Relaxed crystal structures

Sr3Mn2Ni4As6 (I4/mmm), relaxed in r2SCAN:
{"group": "I4/mmm", "cell": {"a": 4.086, "c": 34.971}, "sites": [["Sr", "2a", 0, 0, 0], ["Sr", "4e", 0, 0, 0.343], ["Mn", "4d", 0, 0.5, 0.25], ["Ni", "8g", 0, 0.5, 0.0774], ["As", "4e", 0, 0, 0.4554], ["As", "4e", 0, 0, 0.1098], ["As", "4e", 0, 0, 0.2071]]}

LiMn2CuAs2 (P4/nmm), relaxed in r2SCAN:
{"group": "P4/nmm", "origin": 2, "cell": {"a": 3.948, "c": 12.447}, "sites": [["Li", "2c", 0.25, 0.25, 0.922], ["Cu", "2c", 0.25, 0.25, 0.4159], ["Mn", "4f", 0.75, 0.25, 0.2622], ["As", "2c", 0.25, 0.25, 0.1352], ["As", "2c", 0.25, 0.25, 0.6102]]}

Ba3Mn2Ni4As6 (Fmmm), relaxed in r2SCAN:
{"group": "Fmmm", "cell": {"a": 5.829, "b": 17.197, "c": 12.55}, "sites": [["Ba", "4a", 0, 0, 0], ["Ba", "8h", 0, 0.3358, 0], ["Mn", "8f", 0.25, 0.25, 0.25], ["Ni", "16k", 0.25, 0.083, 0.25], ["As", "8i", 0, 0, 0.3379], ["As", "16m", 0, 0.3394, 0.3565]]}

Ba3Mn2Ni4As6 (I4mm), relaxed in r2SCAN:
{"group": "I4mm", "cell": {"a": 4.295, "c": 33.567}, "sites": [["Ba", "2a", 0, 0, 0.5972], ["Ba", "2a", 0, 0, 0.2569], ["Ba", "2a", 0, 0, 0.9088], ["Mn", "4b", 0, 0.5, -0.0029], ["Ni", "4b", 0, 0.5, 0.1797], ["Ni", "2a", 0, 0, 0.8031], ["Ni", "2a", 0, 0, 0.3626], ["As", "2a", 0, 0, 0.0387], ["As", "2a", 0, 0, 0.1492], ["As", "2a", 0, 0, 0.7136], ["As", "4b", 0, 0.5, 0.3332], ["As", "2a", 0, 0, 0.453]]}
